Relaxed surfaces of CuTe2Al2Sb3Ga2 (I-4m2)

Miller indices refer to the conventional cell with roughly a = 4.3 Å, c = 30.4 Å. A slab's termination, or an adsorbate's site, needn't be the most stable one. Unless it was free, the lattice is the bulk crystal's, which may come from another functional.

A (001) slab (2 Al, 1 Cu, 2 Ga, 3 Sb and 2 Te atoms), relaxed in r2SCAN with the first 4 atoms held:
10
Lattice="4.3153 0 0 0 4.3153 0 0 0 28.1078" pbc="T T F"
Sb 2.158 0 11.685
Ga 0 0 13.228
Sb 0 2.158 14.765
Ga 2.158 2.158 16.302
Cu 0 0 7.498
Te 0 2.158 8.499
Al 2.158 2.158 10.168
Sb 2.158 0 17.81
Al 0 0 19.421
Te 0 2.158 20.909
